Relaxed crystal structures

TiO2 (P21/c), relaxed in PBE:
{"group": "P2_1/c", "cell": {"a": 4.855, "b": 4.905, "c": 5.105, "beta": 100.29}, "sites": [["Ti", "4e", 0.2756, 0.0582, 0.2175], ["O", "4e", 0.0607, 0.3186, 0.3567], ["O", "4e", 0.4501, 0.7587, 0.4556]]}

Ti2O3 (Pnma), relaxed in PBE:
{"group": "Pnma", "cell": {"a": 7.873, "b": 2.849, "c": 8.188}, "sites": [["Ti", "4c", 0.9696, 0.25, 0.3158], ["Ti", "4c", 0.3037, 0.25, 0.5188], ["O", "4c", 0.0579, 0.25, 0.8749], ["O", "4c", 0.8791, 0.25, 0.5525], ["O", "4c", 0.2073, 0.25, 0.1895]]}

TiO2 (Pnma), relaxed in PBE:
{"group": "Pnma", "cell": {"a": 5.979, "b": 3.774, "c": 9.035}, "sites": [["Ti", "4c", 0.4953, 0.25, 0.1361], ["O", "4c", 0.2488, 0.25, 0.2594], ["O", "4c", -0.0312, 0.75, 0.4172]]}

Ti7O12 (P-6), relaxed in PBE:
{"group": "P-6", "cell": {"a": 8.153, "c": 2.887}, "sites": [["Ti", "1a", 0, 0, 0], ["Ti", "3j", 0.2762, 0.432, 0], ["Ti", "3k", 0.4402, 0.1571, 0.5], ["O", "3j", 0.5134, 0.3767, 0], ["O", "3k", 0.4736, 0.6099, 0.5], ["O", "3j", 0.2542, 0.0086, 0], ["O", "3k", 0.2207, 0.2285, 0.5]]}

TiO2 (P-62m), relaxed in PBE:
{"group": "P-62m", "cell": {"a": 5.32, "c": 3.128}, "sites": [["Ti", "1b", 0, 0, 0.5], ["Ti", "2c", "1/3", "2/3", 0], ["O", "3f", 0.2631, 0, 0], ["O", "3g", 0.6016, 0, 0.5]]}

Ti3O4 (I-43d), relaxed in PBE:
{"group": "I-43d", "cell": {"a": 6.375}, "sites": [["Ti", "12a", 0.375, 0, 0.25], ["O", "16c", 0.0688, 0.0688, 0.0688]]}

Ti2O3 (Pnma), relaxed in PBE:
{"group": "Pnma", "cell": {"a": 5.805, "b": 2.859, "c": 11.183}, "sites": [["Ti", "4c", 0.7535, 0.25, 0.54], ["Ti", "4c", 0.0498, 0.25, 0.2167], ["O", "4c", 0.0193, 0.25, 0.4037], ["O", "4c", 0.3965, 0.25, 0.5776], ["O", "4c", 0.7048, 0.25, 0.7238]]}

Zr2O3 (Pnma), no spin, relaxed in PBE:
{"group": "Pnma", "cell": {"a": 6.253, "b": 3.063, "c": 11.85}, "sites": [["Zr", "4c", 0.7551, 0.25, 0.537], ["Zr", "4c", 0.0424, 0.25, 0.2183], ["O", "4c", 0.0077, 0.25, 0.4032], ["O", "4c", 0.4009, 0.25, 0.5813], ["O", "4c", 0.7131, 0.25, 0.7255]]}
